Relaxed point defects in HoPtIn (P-62m)

Each is one defect in a periodic cell, named by the atoms that it adds and removes. Nearby atoms may have rearranged, and its site needn't be the most stable one. Unless it was free, the lattice is the bulk crystal's, which may come from another functional.

One interstitial H atom (HHo6In6Pt6), relaxed in r2SCAN with the lattice free:
19
Lattice="3.7511 6.4971 0 3.7511 -6.4971 0 0 0 -7.9633" pbc="T T T"
Ho 5.852 -2.611 -7.962
Ho 2.943 -0.085 -7.962
Pt 7.419 -0.022 -7.962
H 3.668 2.144 -7.962
Ho 5.961 2.63 -7.962
In 4.63 -4.848 -5.963
In 5.492 -0.025 -5.963
Pt 3.668 2.144 -6.046
In 4.635 4.807 -5.963
Pt 3.668 -2.188 -5.944
Ho 2.968 0.045 -3.981
Pt 7.419 -0.022 -3.981
Ho 5.836 2.587 -3.981
Ho 2.201 3.8 -3.981
In 4.63 -4.848 -1.999
Pt 3.668 -2.188 -2.018
In 5.492 -0.025 -1.999
In 4.635 4.807 -1.999
Pt 3.668 2.144 -1.915
